Relaxed structures from a DFT study of HBr adsorbed on Si-terminated TiSi(210) (axes b < c < a)

They can include metastable forms and reference structures, such as a clean host or a free molecule. Learned potentials proposed many of the starting structures, and made any amorphous part.

A slab (BrHSi32Ti32), relaxed in rev-vdW-DF2 with the first 36 atoms held:
66
Lattice="10.9641 0 0 -4.5495 8.8918 0 0 0 25" pbc="T T F"
Si -0.157 1.901 6
Si 4.657 3.206 6
Si -2.432 6.347 6
Si 2.382 7.652 6
Ti 2.087 3.151 6.142
Ti 6.984 4.295 6.142
Ti -0.188 7.597 6.142
Ti 4.709 8.741 6.142
Ti 1.447 0.019 6.636
Ti 6.344 1.162 6.636
Ti -0.828 4.465 6.636
Ti 4.069 5.608 6.636
Si 3.774 1.107 6.778
Si 8.588 2.413 6.778
Si 1.499 5.553 6.778
Si 6.313 6.859 6.778
Si 8.401 0.67 8.426
Si 2.251 1.975 8.426
Si 6.126 5.116 8.426
Si -0.024 6.421 8.426
Ti -0.319 1.92 8.568
Ti 4.578 3.064 8.568
Ti -2.594 6.366 8.568
Ti 2.303 7.51 8.568
Ti 7.73 3.234 9.062
Ti 1.663 4.377 9.062
Ti 5.455 7.68 9.062
Ti -0.612 8.823 9.062
Si 6.182 1.181 9.204
Si -0.907 4.322 9.204
Si 3.907 5.627 9.204
Si -3.182 8.768 9.204
Si -0.155 0.744 10.852
Si 3.72 3.885 10.852
Si -2.43 5.19 10.852
Si 1.445 8.331 10.852
Ti 8.23 0.696 11.037
Ti 2.174 1.818 11.032
Ti 5.955 5.142 11.037
Ti -0.101 6.267 11.045
Ti 5.317 1.999 11.51
Ti -0.749 3.139 11.508
Ti 3.041 6.442 11.512
Ti -3.021 7.591 11.508
Si 7.621 3.137 11.624
Si 1.521 4.34 11.626
Si 5.343 7.582 11.625
Si -0.757 8.795 11.649
Ti -0.216 0.621 13.349
Ti 3.595 3.91 13.349
Ti -2.479 5.063 13.352
Ti 1.32 8.35 13.354
Si 1.312 2.711 13.502
Si 6.184 3.914 13.52
Si -0.965 7.159 13.522
Si 3.903 8.357 13.527
Ti 7.875 1.901 13.764
Ti 0.666 5.262 13.77
Ti 5.585 6.341 13.763
Ti 2.948 0.818 13.859
Si 5.261 1.831 14.176
Si -0.925 3.171 14.187
Si 2.963 6.272 14.191
Si -3.222 7.598 14.168
Br 2.568 0.756 16.595
H 3.522 1.692 17.174

A slab (BrHSi32Ti32), relaxed in rev-vdW-DF2 with the first 36 atoms held:
66
Lattice="10.9641 0 0 -4.5495 8.8918 0 0 0 25" pbc="T T F"
Si -0.157 1.901 6
Si 4.657 3.206 6
Si -2.432 6.347 6
Si 2.382 7.652 6
Ti 2.087 3.151 6.142
Ti 6.984 4.295 6.142
Ti -0.188 7.597 6.142
Ti 4.709 8.741 6.142
Ti 1.447 0.019 6.636
Ti 6.344 1.162 6.636
Ti -0.828 4.465 6.636
Ti 4.069 5.608 6.636
Si 3.774 1.107 6.778
Si 8.588 2.413 6.778
Si 1.499 5.553 6.778
Si 6.313 6.859 6.778
Si 8.401 0.67 8.426
Si 2.251 1.975 8.426
Si 6.126 5.116 8.426
Si -0.024 6.421 8.426
Ti -0.319 1.92 8.568
Ti 4.578 3.064 8.568
Ti -2.594 6.366 8.568
Ti 2.303 7.51 8.568
Ti 7.73 3.234 9.062
Ti 1.663 4.377 9.062
Ti 5.455 7.68 9.062
Ti -0.612 8.823 9.062
Si 6.182 1.181 9.204
Si -0.907 4.322 9.204
Si 3.907 5.627 9.204
Si -3.182 8.768 9.204
Si -0.155 0.744 10.852
Si 3.72 3.885 10.852
Si -2.43 5.19 10.852
Si 1.445 8.331 10.852
Ti 8.229 0.699 11.031
Ti 2.173 1.82 11.037
Ti 5.956 5.143 11.044
Ti -0.101 6.268 11.039
Ti 5.322 1.999 11.508
Ti -0.749 3.139 11.509
Ti 3.043 6.447 11.51
Ti -3.026 7.586 11.51
Si 1.52 4.345 11.624
Si 5.344 7.587 11.627
Si -0.756 8.789 11.624
Si 7.622 3.134 11.651
Ti -0.208 0.633 13.348
Ti 1.31 8.361 13.348
Ti 3.59 3.923 13.352
Ti -2.491 5.087 13.352
Si 1.314 2.728 13.523
Si 6.176 3.923 13.528
Si -0.968 7.172 13.528
Si 3.898 8.372 13.498
Ti 2.934 0.825 13.764
Ti 0.671 5.28 13.766
Ti 5.592 6.355 13.769
Ti 7.873 1.914 13.86
Si 5.215 1.839 14.165
Si -0.919 3.208 14.172
Si 2.965 6.292 14.189
Si -3.211 7.632 14.19
Br 8.061 1.769 16.621
H 6.762 1.281 17.057
